Relaxed crystal structures

TiCoGa (P-62m), relaxed in r2SCAN:
{"group": "P-62m", "cell": {"a": 6.871, "c": 2.958}, "sites": [["Ti", "3f", 0.3864, 0, 0], ["Co", "1a", 0, 0, 0], ["Co", "2d", "1/3", "2/3", 0.5], ["Ga", "3g", 0.7199, 0, 0.5]]}

Mn2FeAl3 (C2/m), relaxed in r2SCAN:
{"group": "C2/m", "cell": {"a": 8.245, "b": 3.88, "c": 5.296, "beta": 105.86}, "sites": [["Mn", "4i", 0.3387, 0, 0.6703], ["Fe", "2a", 0, 0, 0], ["Al", "2c", 0, 0, 0.5], ["Al", "4i", 0.3308, 0, 0.1655]]}

Mn2FeAl3 (P4/mmm), no spin, relaxed in r2SCAN:
{"group": "P4/mmm", "cell": {"a": 2.843, "c": 8.816}, "sites": [["Mn", "2g", 0, 0, 0.3312], ["Fe", "1a", 0, 0, 0], ["Al", "1d", 0.5, 0.5, 0.5], ["Al", "2h", 0.5, 0.5, 0.1584]]}

NiIrF6 (R-3), relaxed in r2SCAN:
{"group": "R-3", "cell": {"a": 4.947, "c": 13.619}, "sites": [["Ni", "3a", 0, 0, 0], ["Ir", "3b", 0, 0, 0.5], ["F", "18f", 0.0067, 0.3556, 0.2503]]}

Zr6FeTe2 (P-62m), relaxed in r2SCAN:
{"group": "P-62m", "cell": {"a": 7.766, "c": 3.68}, "sites": [["Zr", "3f", 0.4075, 0, 0], ["Zr", "3g", 0.7603, 0, 0.5], ["Fe", "1a", 0, 0, 0], ["Te", "2d", "1/3", "2/3", 0.5]]}
